Relaxed surfaces of PbSn7Te8 (Pmmm)

Miller indices refer to the conventional cell with roughly a = 4.5 Å, b = 9.0 Å, c = 12.7 Å. A slab's termination, or an adsorbate's site, needn't be the most stable one. Unless it was free, the lattice is the bulk crystal's, which may come from another functional.

A (120) slab (4 Pb, 28 Sn and 32 Te atoms), relaxed in r2SCAN+rVV10:
64
Lattice="12.7036 0 0 0 12.7102 0 0 0 24.0198" pbc="T T F"
Te 3.136 0 7.152
Te 9.557 0 7.221
Te 6.349 3.211 7.247
Te 3.173 6.355 7.244
Te 9.526 6.355 7.248
Te 6.349 9.499 7.247
Te 12.701 3.18 7.252
Te 12.701 9.53 7.252
Sn 0.006 0 7.416
Pb 6.343 0 7.409
Sn 3.17 3.172 7.437
Sn 9.527 3.177 7.438
Sn 0 6.355 7.443
Sn 6.348 6.355 7.441
Sn 3.17 9.539 7.437
Sn 9.527 9.533 7.438
Pb 3.181 0 10.227
Sn 9.516 0 10.2
Sn 6.353 3.177 10.214
Sn 12.699 3.183 10.213
Sn 3.176 6.355 10.209
Sn 9.523 6.355 10.211
Sn 6.353 9.533 10.214
Sn 12.699 9.527 10.213
Te 6.384 0 10.449
Te 12.668 0 10.37
Te 3.174 3.21 10.387
Te 9.525 3.179 10.383
Te 6.35 6.355 10.39
Te 12.7 6.355 10.39
Te 3.174 9.5 10.387
Te 9.525 9.531 10.383
Te 3.208 0 13.649
Te 9.491 0 13.571
Te 6.35 3.179 13.637
Te 12.702 3.21 13.633
Te 3.175 6.355 13.63
Te 9.525 6.355 13.63
Te 6.35 9.531 13.637
Te 12.702 9.5 13.633
Sn 6.359 0 13.82
Pb 12.694 0 13.792
Sn 3.177 3.183 13.807
Sn 9.522 3.177 13.806
Sn 6.352 6.355 13.809
Sn 12.699 6.355 13.811
Sn 3.177 9.527 13.807
Sn 9.522 9.533 13.806
Sn 3.166 0 16.604
Pb 9.532 0 16.611
Sn 0.001 3.172 16.583
Sn 6.348 3.177 16.582
Sn 3.172 6.355 16.577
Sn 9.528 6.355 16.579
Sn 0.001 9.539 16.583
Sn 6.348 9.533 16.582
Te 6.318 0 16.799
Te 3.174 3.18 16.767
Te 9.526 3.211 16.773
Te -0.001 6.355 16.776
Te 6.349 6.355 16.772
Te 3.174 9.53 16.767
Te 9.526 9.499 16.773
Te 0.036 0 16.868

A (001) slab (1 Pb, 7 Sn and 8 Te atoms), relaxed in r2SCAN+rVV10 with the first 8 atoms held:
16
Lattice="4.4918 0 0 0 8.982 0 0 0 23.9475" pbc="T T F"
Sn 0 0 10.382
Te 2.246 2.248 10.382
Sn 0 4.491 10.382
Te 2.246 6.734 10.382
Te 0 0 13.522
Sn 2.246 2.249 13.553
Te 0 4.491 13.555
Sn 2.246 6.733 13.553
Te 0 0 7.336
Te 0 4.491 7.349
Sn 2.246 2.242 7.419
Sn 2.246 6.74 7.419
Sn 0 4.491 16.528
Pb 0 0 16.57
Te 2.246 2.294 16.604
Te 2.246 6.688 16.604

A (121) slab (4 Pb, 28 Sn and 32 Te atoms), relaxed in r2SCAN+rVV10 with the first 24 atoms held:
64
Lattice="12.7036 0 0 3.1765 13.1009 0 0 0 25.9851" pbc="T T F"
Te 6.315 11.57 11.036
Sn 3.175 11.561 11.071
Pb 9.527 11.561 11.071
Te 12.739 11.552 11.106
Sn 9.529 1.549 11.845
Te 12.702 1.548 11.842
Sn 3.172 1.55 11.84
Te 6.351 1.58 11.85
Te 3.173 4.626 12.61
Sn 6.351 4.626 12.611
Te 9.528 4.625 12.613
Sn 12.702 4.626 12.611
Sn 3.172 7.703 13.378
Te 6.351 7.672 13.372
Sn 9.529 7.701 13.382
Te 12.702 7.704 13.38
Te 3.139 10.8 14.117
Pb 6.351 10.791 14.152
Te 9.563 10.783 14.187
Sn 12.702 10.791 14.152
Te 3.174 0.81 14.931
Sn 6.352 0.779 14.926
Te 9.526 0.778 14.923
Sn 12.699 0.78 14.921
Te 12.669 9.165 7.229
Te 6.317 9.25 7.257
Sn 3.334 9.414 7.449
Sn 9.699 9.383 7.427
Te 3.204 12.288 8.04
Te 9.497 12.272 7.962
Sn 6.427 12.125 8.108
Pb 12.771 12.148 8.103
Te 3.156 2.298 8.884
Te 9.5 2.3 8.879
Sn 6.52 2.34 8.979
Sn 12.882 2.339 8.983
Te 6.335 5.351 9.621
Te 12.688 5.353 9.634
Sn 3.275 5.217 9.708
Sn 9.63 5.222 9.711
Sn 6.417 8.449 10.082
Sn 12.773 8.454 10.072
Te 9.503 8.472 10.241
Te 3.154 8.524 10.263
Te 6.331 3.805 15.718
Te 12.679 3.81 15.722
Sn 3.241 3.892 15.903
Sn 9.591 3.881 15.896
Sn 6.44 7.138 16.292
Sn 12.789 7.126 16.281
Te 3.162 6.949 16.353
Te 9.513 6.973 16.359
Sn 9.666 9.98 17.042
Pb 3.299 10.017 17.071
Te 12.672 10.027 17.136
Te 6.384 10.014 17.206
Sn 3.277 0.205 17.843
Sn 9.617 0.213 17.846
Te 6.331 0.063 17.933
Te 12.675 0.105 17.953
Sn 6.516 2.937 18.536
Sn 12.878 2.972 18.548
Te 3.145 3.079 18.734
Te 9.489 3.078 18.727

A (122) slab (4 Pb, 28 Sn and 32 Te atoms), relaxed in r2SCAN+rVV10 with the first 32 atoms held:
64
Lattice="12.7036 0 0 -6.3506 14.2089 0 0 0 24.4123" pbc="T T F"
Sn -0.001 2.845 10.083
Te 3.173 2.846 10.082
Sn 6.351 2.845 10.083
Te 9.528 2.845 10.085
Pb -3.176 9.95 10.083
Te 0.035 9.934 10.115
Sn 3.175 9.95 10.083
Te 6.315 9.966 10.051
Te -0.001 5.683 11.501
Sn 3.172 5.683 11.498
Te 6.351 5.654 11.487
Sn 9.529 5.681 11.503
Te -3.176 12.826 11.52
Sn 0.002 12.797 11.509
Te 3.175 12.797 11.506
Sn 6.349 12.799 11.504
Te -0.003 1.426 12.923
Sn 3.174 1.426 12.924
Te 6.352 1.425 12.925
Sn 9.526 1.426 12.924
Sn -0.001 8.53 12.924
Te 3.139 8.546 12.892
Pb 6.351 8.53 12.924
Te -3.141 8.514 12.956
Te 3.174 4.234 14.328
Sn -0.004 4.263 14.339
Sn 6.352 4.261 14.344
Te 9.526 4.263 14.342
Sn -3.175 11.377 14.35
Te -0.001 11.377 14.347
Sn 3.172 11.379 14.345
Te 6.351 11.406 14.361
Te -3.229 11.345 7.293
Te -0.028 4.172 7.375
Te 6.315 4.163 7.367
Te 3.188 11.284 7.36
Sn 3.337 4.308 7.52
Sn 9.697 4.277 7.51
Pb 0.077 11.405 7.466
Sn 6.452 11.445 7.497
Sn 0.077 6.801 8.722
Sn 6.427 6.784 8.708
Te 3.156 7.011 8.699
Te 9.505 6.972 8.673
Sn -3.126 13.925 8.721
Sn 3.22 13.899 8.717
Te 6.334 14.132 8.708
Te -0.022 14.155 8.723
Te 3.157 0.087 15.726
Te 9.511 0.099 15.724
Sn 0.074 0.316 15.711
Sn 6.43 0.297 15.704
Te -0.032 7.191 15.744
Sn -3.124 7.406 15.747
Pb 3.223 7.375 15.738
Te 6.382 7.158 15.81
Sn 3.346 2.785 16.901
Sn 9.696 2.801 16.903
Sn 0.168 9.907 16.904
Sn 6.501 9.898 16.905
Te 6.319 2.928 17.047
Te -0.033 2.95 17.052
Te -3.208 10.052 17.052
Te 3.142 10.117 17.079

A (121) slab (4 Pb, 28 Sn and 32 Te atoms), relaxed in r2SCAN+rVV10 with the first 24 atoms held:
64
Lattice="12.7036 0 0 3.1765 13.1009 0 0 0 26.0101" pbc="T T F"
Te 3.174 0.81 11.106
Sn 6.352 0.779 11.1
Te 9.526 0.778 11.098
Sn 12.699 0.78 11.096
Sn 3.174 3.856 11.867
Te 6.352 3.855 11.868
Sn 9.526 3.856 11.867
Te 12.7 3.856 11.865
Te 3.174 6.902 12.628
Sn 6.352 6.932 12.638
Te 9.526 6.934 12.636
Sn 12.699 6.933 12.633
Pb 3.174 10.021 13.407
Te 6.386 10.013 13.442
Sn 9.526 10.021 13.407
Te 12.666 10.03 13.372
Sn 3.176 0.009 14.182
Te 6.349 0.008 14.179
Sn 9.523 0.01 14.177
Te 12.701 0.04 14.187
Te 3.175 3.086 14.949
Sn 6.349 3.086 14.948
Te 9.524 3.086 14.946
Sn 12.701 3.086 14.948
Te 6.307 11.629 7.192
Te 12.725 11.576 7.26
Sn 3.306 11.742 7.443
Pb 9.627 11.683 7.429
Te 6.329 1.518 8.093
Te 12.685 1.503 8.089
Sn 9.608 1.328 8.169
Sn 3.262 1.354 8.169
Te 3.148 4.617 8.899
Te 9.506 4.615 8.905
Sn 6.521 4.635 9.003
Sn 12.866 4.66 9.009
Sn 3.265 7.505 9.731
Sn 9.617 7.52 9.739
Te 6.329 7.629 9.653
Te 12.684 7.673 9.654
Pb 6.394 10.767 10.122
Sn 12.741 10.771 10.097
Te 9.552 10.836 10.338
Te 3.135 10.859 10.261
Te 6.33 6.127 15.748
Te 12.68 6.12 15.757
Sn 3.254 6.21 15.937
Sn 9.589 6.203 15.928
Sn 6.42 9.432 16.349
Pb 12.764 9.406 16.348
Te 9.496 9.291 16.413
Te 3.209 9.269 16.49
Sn 3.349 12.303 17.038
Sn 9.707 12.321 17.038
Te 6.328 12.354 17.139
Te 12.677 12.417 17.156
Sn 3.277 2.519 17.872
Sn 9.623 2.528 17.872
Te 6.334 2.38 17.962
Te 12.683 2.369 17.958
Sn 12.873 5.235 18.572
Sn 6.529 5.254 18.567
Te 3.146 5.379 18.757
Te 9.496 5.413 18.757

A (011) slab (2 Pb, 14 Sn and 16 Te atoms), relaxed in r2SCAN+rVV10 with the first 12 atoms held:
32
Lattice="4.4918 0 0 0 15.5635 0 0 0 29.0971" pbc="T T F"
Te 0 2.558 12.733
Te 0 10.375 12.708
Te 2.246 14.26 12.71
Te 2.246 6.509 12.753
Sn 0 7.775 14.545
Sn 2.246 11.67 14.539
Sn 0 15.557 14.545
Sn 2.246 3.881 14.552
Te 2.246 9.042 16.337
Te 2.246 1.291 16.381
Te 0 5.176 16.382
Te 0 12.993 16.357
Sn 0 2.42 7.537
Sn 0 10.341 7.597
Te 2.246 3.818 8.917
Te 0 7.816 8.994
Te 2.246 11.68 9.045
Te 0 15.518 9.04
Sn 2.246 1.204 10.707
Sn 2.246 9.008 10.71
Pb 0 5.162 11.019
Sn 0 12.934 11.084
Sn 2.246 6.503 18.026
Sn 2.246 14.288 18.023
Sn 0 2.661 18.378
Pb 0 10.464 18.425
Te 2.246 3.885 20.057
Te 0 7.72 20.115
Te 0 15.558 20.052
Te 2.246 11.723 20.184
Sn 2.246 1.365 21.473
Sn 2.246 9.147 21.505

A (111) slab (3 Pb, 21 Sn and 24 Te atoms), relaxed in r2SCAN+rVV10 with the first 20 atoms held:
48
Lattice="10.0425 0 0 2.0091 13.33 0 0 0 27.8267" pbc="T T F"
Te 8.033 1.855 12.01
Te 1.006 5.151 11.999
Te 4.017 8.479 11.997
Te 6.984 11.823 11.977
Sn 5.017 1.523 12.957
Sn 8.033 4.849 12.956
Sn 11.049 8.174 12.955
Sn 4.017 11.514 12.956
Te 2.008 1.218 13.915
Te 5.019 4.546 13.913
Te 8.033 7.843 13.902
Te 11.092 11.204 13.935
Sn 9.04 0.917 14.875
Sn 2.008 4.243 14.871
Sn 5.017 7.57 14.868
Pb 8.033 10.908 14.871
Te 6.024 0.644 15.84
Te 9.039 3.94 15.83
Te 2.008 7.268 15.827
Te 4.975 10.613 15.807
Pb 9.955 0.104 7.433
Te 9.066 13.062 8.111
Te 10.077 3.003 8.188
Sn 7.242 2.571 9.213
Sn 9.941 6.1 9.428
Sn 6.075 12.881 9.373
Te 3.048 12.396 10.046
Te 4.048 2.353 10.147
Te 7.115 5.754 10.126
Te 10.102 9.022 10.213
Sn 1.046 2.055 10.822
Pb 10.012 12.107 10.902
Sn 7.243 8.658 11.15
Sn 4.078 5.566 11.308
Sn 2.942 0.194 16.517
Sn 1.787 10.394 16.711
Sn 9.079 7.005 16.926
Sn 5.999 3.723 16.992
Te 9.949 0.003 17.694
Te 2.993 3.428 17.68
Te 9.002 10.003 17.704
Te 6.053 6.711 17.765
Sn 2.977 6.236 18.426
Sn 9.138 12.968 18.393
Sn 9.85 3.19 18.602
Te 7.015 2.797 19.633
Te 9.977 6.067 19.628
Sn 7.153 5.642 20.292

A (001) slab (1 Pb, 7 Sn and 8 Te atoms), relaxed in r2SCAN+rVV10 with the first 8 atoms held:
16
Lattice="4.4918 0 0 0 8.982 0 0 0 23.9904" pbc="T T F"
Te 0 0 10.35
Sn 2.246 2.249 10.381
Te 0 4.491 10.382
Sn 2.246 6.733 10.381
Pb 0 0 13.565
Te 2.246 2.296 13.565
Sn 0 4.491 13.565
Te 2.246 6.685 13.565
Te 2.246 2.247 7.348
Te 2.246 6.735 7.348
Sn 0 0 7.397
Sn 0 4.491 7.423
Sn 2.246 2.242 16.534
Sn 2.246 6.74 16.534
Te 0 4.491 16.6
Te 0 0 16.686

A (122) slab (4 Pb, 28 Sn and 32 Te atoms), relaxed in r2SCAN+rVV10 with the first 32 atoms held:
64
Lattice="12.7036 0 0 -6.3506 14.2089 0 0 0 27.2355" pbc="T T F"
Te -0.001 5.683 11.501
Sn 3.172 5.683 11.498
Te 6.351 5.654 11.487
Sn 9.529 5.681 11.503
Te -3.176 12.826 11.52
Sn 0.002 12.797 11.509
Te 3.175 12.797 11.506
Sn 6.349 12.799 11.504
Te -0.003 1.426 12.923
Sn 3.174 1.426 12.924
Te 6.352 1.425 12.925
Sn 9.526 1.426 12.924
Sn -0.001 8.53 12.924
Te 3.139 8.546 12.892
Pb 6.351 8.53 12.924
Te -3.141 8.514 12.956
Te 3.174 4.234 14.328
Sn -0.004 4.263 14.339
Sn 6.352 4.261 14.344
Te 9.526 4.263 14.342
Sn -3.175 11.377 14.35
Te -0.001 11.377 14.347
Sn 3.172 11.379 14.345
Te 6.351 11.406 14.361
Te -0.038 7.126 15.733
Sn -0.002 0.006 15.765
Te 3.175 0.005 15.766
Sn 6.349 0.006 15.765
Te 9.524 0.007 15.764
Sn -3.178 7.11 15.765
Pb 3.174 7.11 15.765
Te 6.386 7.094 15.797
Te -3.226 11.512 7.229
Te 3.189 11.481 7.277
Pb 0.07 11.487 7.481
Sn 6.453 11.541 7.504
Te 6.33 14.196 8.747
Te 6.325 0.001 8.754
Sn -3.095 14.095 8.786
Sn 3.252 14.091 8.784
Pb -3.139 10.144 9.939
Sn 3.208 10.198 9.911
Te 6.303 10.039 10.031
Te 0.015 9.997 10.111
Te 3.141 2.835 10.225
Te 9.497 2.831 10.229
Sn 0.139 2.875 10.326
Sn 6.489 2.857 10.317
Sn 0.144 9.94 16.942
Sn 6.502 9.932 16.943
Te -3.205 9.977 17.043
Te 3.143 10.03 17.066
Te -0.034 2.796 17.189
Te 6.315 2.784 17.183
Sn 3.27 2.617 17.319
Sn 9.626 2.624 17.317
Te -0.019 12.829 18.532
Te 6.331 12.83 18.528
Sn -3.073 12.915 18.485
Sn 3.276 12.931 18.49
Sn 0.158 1.298 19.721
Sn 6.515 1.3 19.724
Te 3.143 1.345 19.952
Te 9.494 1.374 19.958

A (122) slab (4 Pb, 28 Sn and 32 Te atoms), relaxed in r2SCAN+rVV10 with the first 24 atoms held:
64
Lattice="12.7036 0 0 -6.3506 14.2089 0 0 0 25.782" pbc="T T F"
Te 3.139 8.546 11.438
Te -0.003 1.426 11.469
Sn 3.174 1.426 11.471
Te 6.352 1.425 11.472
Sn 9.526 1.426 11.471
Te -3.141 8.514 11.503
Sn -0.001 8.53 11.471
Pb 6.351 8.53 11.471
Te 3.174 4.234 12.874
Sn -0.004 4.263 12.886
Sn 6.352 4.261 12.89
Te 9.526 4.263 12.889
Sn -3.175 11.377 12.896
Te -0.001 11.377 12.893
Sn 3.172 11.379 12.892
Te 6.351 11.406 12.908
Sn -0.002 0.006 14.311
Te 3.175 0.005 14.313
Sn 6.349 0.006 14.311
Te 9.524 0.007 14.31
Sn -3.178 7.11 14.311
Te -0.038 7.126 14.279
Pb 3.174 7.11 14.311
Te 6.386 7.094 14.344
Te 0.007 0.006 7.221
Te 0.006 14.172 7.217
Sn 3.364 0.098 7.391
Sn 9.706 0.092 7.385
Te 6.332 9.91 8.643
Sn 0.078 2.587 8.731
Sn 6.434 2.561 8.725
Te 3.181 2.746 8.657
Te 9.531 2.733 8.658
Te 0.039 9.851 8.723
Pb -3.087 9.905 8.796
Sn 3.281 9.944 8.821
Sn 0.036 12.633 9.741
Sn 6.389 12.66 9.729
Te 3.18 12.732 9.911
Te -3.175 12.758 9.916
Te 6.344 5.607 10.207
Te -0.003 5.677 10.231
Sn 3.321 5.569 10.258
Sn 9.673 5.603 10.282
Sn -0.148 10.037 15.5
Sn 6.204 10.072 15.524
Te -3.176 9.964 15.551
Te 3.181 10.033 15.575
Te -0.004 2.882 15.866
Te 6.345 2.909 15.871
Sn 9.488 3.008 16.041
Sn 3.136 2.98 16.053
Pb -0.092 5.735 16.986
Sn 6.244 5.697 16.961
Te 3.193 5.731 17.139
Te 9.485 5.789 17.059
Te -0.006 12.908 17.124
Te 6.344 12.894 17.125
Sn -3.257 13.053 17.051
Sn 3.091 13.079 17.057
Sn -0.192 1.334 18.391
Sn 6.169 1.339 18.397
Te 3.165 1.425 18.561
Te 9.518 1.469 18.565

A (110) slab (3 Pb, 21 Sn and 24 Te atoms), relaxed in r2SCAN+rVV10 with the first 16 atoms held:
48
Lattice="10.0425 0 0 0 12.7102 0 0 0 25.467" pbc="T T F"
Te 9.083 0 11.249
Sn 9.04 3.184 11.228
Te 9.039 6.355 11.227
Sn 9.04 9.526 11.228
Pb 6.024 0 12.231
Te 6.024 3.215 12.231
Sn 6.024 6.355 12.231
Te 6.024 9.495 12.231
Te 2.966 0 13.212
Sn 3.008 3.184 13.234
Te 3.009 6.355 13.234
Sn 3.008 9.526 13.234
Sn 10.041 0 14.24
Te 10.041 3.183 14.24
Sn 10.041 6.355 14.24
Te 10.041 9.527 14.24
Te 1.108 0 7.168
Te 1.053 6.355 7.238
Sn 0.91 3.164 7.419
Sn 0.91 9.546 7.419
Te 8.134 3.209 8.242
Te 8.134 9.501 8.242
Pb 8.272 0 8.293
Sn 8.317 6.355 8.331
Te 5.051 0 9.25
Te 5.071 6.355 9.339
Sn 5.094 3.18 9.44
Sn 5.094 9.53 9.44
Sn 2.112 0 9.924
Sn 2.115 6.355 9.975
Te 2.011 3.178 10.153
Te 2.011 9.532 10.153
Te 7.048 0 15.348
Te 7.026 6.355 15.309
Sn 6.917 3.182 15.489
Sn 6.917 9.528 15.489
Sn 3.933 6.355 16.028
Pb 3.907 0 16.078
Te 3.965 3.213 16.128
Te 3.965 9.497 16.128
Sn 0.71 3.179 17.135
Sn 0.71 9.531 17.135
Te 0.9 6.355 17.229
Te 0.875 0 17.276
Sn 8.126 6.355 18.041
Sn 8.118 0 18.081
Te 7.978 3.182 18.231
Te 7.978 9.528 18.231

A (112) slab (3 Pb, 21 Sn and 24 Te atoms), relaxed in r2SCAN+rVV10 with the first 16 atoms held:
48
Lattice="10.0425 0 0 4.0182 15.0369 0 0 0 23.7835" pbc="T T F"
Sn 2.008 2.152 10.626
Te 8.033 5.879 10.606
Sn 4.017 9.67 10.626
Te 10.043 13.461 10.646
Te 9.039 1.614 11.476
Sn 5.017 5.369 11.47
Te 11.092 9.121 11.494
Sn 7.027 12.899 11.477
Sn 6.024 1.078 12.324
Te 2.008 4.833 12.321
Pb 8.033 8.597 12.324
Te 4.017 12.36 12.327
Te 3.009 0.542 13.172
Sn 9.04 4.294 13.171
Te 4.975 8.072 13.154
Sn 11.049 11.824 13.178
Te 10.148 7.929 7.239
Te 8.152 0.479 7.291
Sn 3.9 4.325 7.479
Sn 5.939 11.876 7.458
Te 1.128 3.697 8.119
Sn 7.404 7.441 8.133
Te 3.184 11.252 8.078
Sn 9.414 15.011 8.17
Pb 10.205 10.483 8.929
Sn 8.182 2.929 8.963
Te 4.028 6.83 9.028
Te 6.053 14.364 9.034
Te 5.049 2.607 9.611
Sn 11.082 6.383 9.553
Te 7.041 10.107 9.562
Sn 13.114 13.904 9.56
Sn 10 0.07 14.233
Te 6.004 3.81 14.174
Te 8.025 11.405 14.228
Sn 12.01 7.569 14.281
Sn 4.886 11.045 14.829
Te 11.03 14.634 14.76
Sn 2.866 3.541 14.851
Te 9.026 7.107 14.873
Sn 7.664 14.047 15.649
Te 9.914 2.73 15.684
Pb 5.711 6.503 15.667
Te 11.946 10.267 15.691
Sn 7.14 2.106 16.311
Sn 9.177 9.658 16.345
Te 4.905 13.487 16.505
Te 2.855 5.943 16.56

A (131) slab (5 Pb, 35 Sn and 40 Te atoms), relaxed in r2SCAN+rVV10 with the first 28 atoms held:
80
Lattice="13.4805 0 0 -4.4901 15.5596 0 0 0 26.6479" pbc="T T F"
Te 8.983 0 11.487
Te 11.235 3.862 11.53
Te 0.038 7.791 11.496
Te 2.25 11.672 11.487
Sn 11.984 0.866 12.1
Sn 0.757 4.755 12.104
Sn 2.998 8.646 12.1
Sn 5.24 12.536 12.095
Te 1.504 1.732 12.712
Te 3.747 5.619 12.713
Te 5.959 9.5 12.703
Te 8.242 13.429 12.669
Sn 4.495 2.595 13.322
Sn 6.737 6.481 13.323
Pb 8.99 10.375 13.322
Sn -2.236 14.268 13.32
Te 7.486 3.458 13.932
Te -1.459 11.25 13.94
Te 0.753 15.13 13.931
Te 9.739 7.32 13.975
Sn 8.233 0.434 14.54
Sn 10.487 4.324 14.544
Sn -0.74 8.214 14.548
Sn 1.502 12.104 14.544
Te 11.235 1.328 15.114
Te 4.462 12.958 15.148
Te 0.007 5.19 15.156
Te 2.25 9.077 15.157
Sn 10.715 9.442 7.42
Sn 6.145 1.596 7.468
Te 11.242 6.586 7.739
Te 8.873 2.584 7.842
Te -0.034 10.392 7.854
Te 2.215 14.306 7.86
Pb 12.026 3.475 8.641
Sn 0.57 7.474 8.579
Sn 5.044 15.232 8.585
Sn 3.102 11.211 8.718
Te 12.722 0.442 9.104
Te 3.739 8.238 9.12
Te 1.495 4.342 9.155
Te 5.969 12.107 9.154
Sn 2.066 1.383 9.822
Sn 6.569 9.141 9.827
Sn 8.933 13.1 9.822
Sn 4.428 5.281 9.858
Te 5.264 2.151 10.236
Te 9.768 9.977 10.175
Te 7.428 6.046 10.375
Te -1.512 13.843 10.371
Sn 8.203 3.087 10.706
Pb 10.454 6.911 10.713
Sn -0.774 10.884 10.692
Sn 1.453 14.684 10.72
Sn 0.8 2.173 15.948
Sn 3.015 5.994 15.947
Sn 5.304 9.948 15.941
Pb 7.499 13.781 15.977
Te 3.774 3.027 16.27
Te 5.972 6.925 16.412
Te 8.269 10.759 16.364
Te -2.968 14.72 16.431
Sn 6.786 3.792 16.779
Sn -2.189 11.563 16.784
Sn 0.156 15.487 16.819
Sn 9.148 7.728 16.852
Te 7.503 0.847 17.515
Te 9.758 4.769 17.512
Te -1.475 8.622 17.512
Te 0.792 12.544 17.496
Sn -0.851 5.624 17.93
Sn 3.66 13.425 17.935
Pb 10.671 1.641 18.117
Sn 1.699 9.403 18.063
Te 0.127 2.576 18.815
Te 2.319 6.498 18.792
Te 4.526 10.328 18.789
Te 6.832 14.243 18.926
Sn 5.052 7.465 19.177
Sn -3.92 15.251 19.205

A (015) slab (5 Pb, 35 Sn and 40 Te atoms), relaxed in r2SCAN+rVV10 with the first 28 atoms held:
80
Lattice="4.4918 0 0 0 46.6738 0 0 0 26.6686" pbc="T T F"
Pb 0 5.181 11.495
Sn 2.246 16.855 11.49
Sn 0 28.518 11.495
Sn 2.246 40.182 11.501
Te 2.246 7.391 12.121
Te 0 19.012 12.102
Te 2.246 30.677 12.106
Te 0 42.337 12.143
Sn 0 9.503 12.718
Sn 2.246 21.17 12.711
Sn 0 32.839 12.718
Sn 2.246 44.509 12.726
Te 2.246 11.614 13.316
Te 0 23.342 13.294
Te 2.246 35.002 13.33
Te 0 46.667 13.335
Sn 2.246 2.15 13.947
Pb 0 13.824 13.941
Sn 2.246 25.497 13.936
Sn 0 37.161 13.941
Te 0 27.654 14.548
Te 0 4.306 14.589
Te 2.246 16.034 14.567
Te 2.246 39.319 14.552
Sn 2.246 6.478 15.172
Sn 0 18.145 15.164
Sn 2.246 29.812 15.157
Sn 0 41.482 15.164
Te 0 1.589 7.232
Te 0 24.952 7.248
Sn 2.246 3.507 7.818
Sn 2.246 26.87 7.823
Sn 0 15.712 8.126
Sn 0 38.898 8.144
Te 2.246 40.846 8.413
Te 0 5.998 8.48
Te 2.246 17.65 8.474
Te 0 29.314 8.575
Sn 2.246 7.872 9.152
Sn 2.246 31.232 9.17
Sn 0 20.028 9.331
Pb 0 43.294 9.26
Te 0 10.305 9.781
Te 2.246 22.015 9.761
Te 0 33.644 9.779
Te 2.246 45.359 9.755
Sn 0 0.919 10.037
Sn 0 24.31 10.06
Sn 2.246 12.211 10.392
Sn 2.246 35.567 10.401
Te 2.246 2.97 10.779
Te 2.246 26.367 10.799
Te 0 14.789 10.874
Te 0 38.095 10.925
Te 2.246 20.222 15.779
Te 0 31.973 15.832
Te 2.246 43.57 15.755
Te 0 8.637 15.861
Pb 0 22.742 16.287
Sn 0 46.083 16.257
Sn 2.246 10.704 16.615
Sn 2.246 34.033 16.614
Te 2.246 1.351 16.862
Te 2.246 24.771 16.894
Te 0 36.329 16.892
Te 0 12.979 16.999
Sn 2.246 14.977 17.342
Sn 2.246 38.314 17.332
Sn 0 3.757 17.519
Sn 0 27.097 17.492
Te 2.246 5.683 18.088
Te 2.246 29.028 18.08
Te 0 17.341 18.191
Te 0 40.696 18.194
Sn 2.246 19.276 18.526
Sn 2.246 42.637 18.514
Sn 0 8.126 18.833
Pb 0 31.499 18.902
Te 2.246 10.039 19.417
Te 2.246 33.526 19.441
